Relaxed surfaces of SSeCa2 (R-3m)

Miller indices refer to the conventional cell with roughly a = 4.1 Å, c = 20.1 Å. A slab's termination, or an adsorbate's site, needn't be the most stable one. Unless it was free, the lattice is the bulk crystal's, which may come from another functional.

A (10-14) slab (10 Ca, 5 S and 5 Se atoms), relaxed in r2SCAN+rVV10:
20
Lattice="4.0927 0 0 0 8.1907 0 0 0 26.6674" pbc="T T F"
Se 2.046 2.043 7.444
Ca 0 4.154 7.59
S 2.046 6.154 7.561
Ca 0 8.14 7.642
S 0 0.006 10.444
Ca 2.046 1.999 10.437
Ca 2.046 6.192 10.402
Se 0 4.09 10.453
Ca 0 0.052 13.295
S 2.046 2.045 13.334
Se 2.046 6.14 13.334
Ca 0 4.038 13.372
Se 0 0 16.214
Ca 2.046 2.091 16.231
S 0 4.084 16.224
Ca 2.046 6.089 16.266
Ca 0 4.141 19.026
S 2.046 6.127 19.106
Ca 0 8.127 19.077
Se 2.046 2.047 19.224
